Relaxed structures from a DFT study of a free-standing 2.29 nm thick (110) film of Rh (Fm-3m); 17 atomic layers

They can include metastable forms, forms that only their symmetry keeps from distorting, and reference structures, such as a clean host or a free molecule. Many lattices were held, and may come from another functional.

A film (17 Rh atoms), relaxed in PBEsol:
17
Lattice="2.6902 0 0 0 3.8045 0 0 0 36.5" pbc="T T F"
Rh 0 0 7.723
Rh 1.345 1.902 8.906
Rh 0 0 10.274
Rh 1.345 1.902 11.612
Rh 0 0 12.909
Rh 1.345 1.902 14.252
Rh 0 0 15.594
Rh 1.345 1.902 16.908
Rh 0 0 18.25
Rh 1.345 1.902 19.592
Rh 0 0 20.906
Rh 1.345 1.902 22.248
Rh 0 0 23.591
Rh 1.345 1.902 24.888
Rh 0 0 26.226
Rh 1.345 1.902 27.594
Rh 0 0 28.777

A film (17 Rh atoms), relaxed in r2SCAN:
17
Lattice="2.6902 0 0 0 3.8045 0 0 0 36.5" pbc="T T F"
Rh 0 0 7.605
Rh 1.345 1.902 8.806
Rh 0 0 10.179
Rh 1.345 1.902 11.542
Rh 0 0 12.853
Rh 1.345 1.902 14.205
Rh 0 0 15.566
Rh 1.345 1.902 16.894
Rh 0 0 18.25
Rh 1.345 1.902 19.606
Rh 0 0 20.934
Rh 1.345 1.902 22.295
Rh 0 0 23.647
Rh 1.345 1.902 24.958
Rh 0 0 26.321
Rh 1.345 1.902 27.694
Rh 0 0 28.895

A film (17 Rh atoms, net moment 2.5 μB), relaxed in r2SCAN:
17
Lattice="2.6902 0 0 0 3.8045 0 0 0 36.5" pbc="T T F"
Rh 0 0 7.599
Rh 1.345 1.902 8.796
Rh 0 0 10.191
Rh 1.345 1.902 11.542
Rh 0 0 12.853
Rh 1.345 1.902 14.208
Rh 0 0 15.566
Rh 1.345 1.902 16.894
Rh 0 0 18.25
Rh 1.345 1.902 19.606
Rh 0 0 20.934
Rh 1.345 1.902 22.292
Rh 0 0 23.647
Rh 1.345 1.902 24.958
Rh 0 0 26.309
Rh 1.345 1.902 27.704
Rh 0 0 28.901
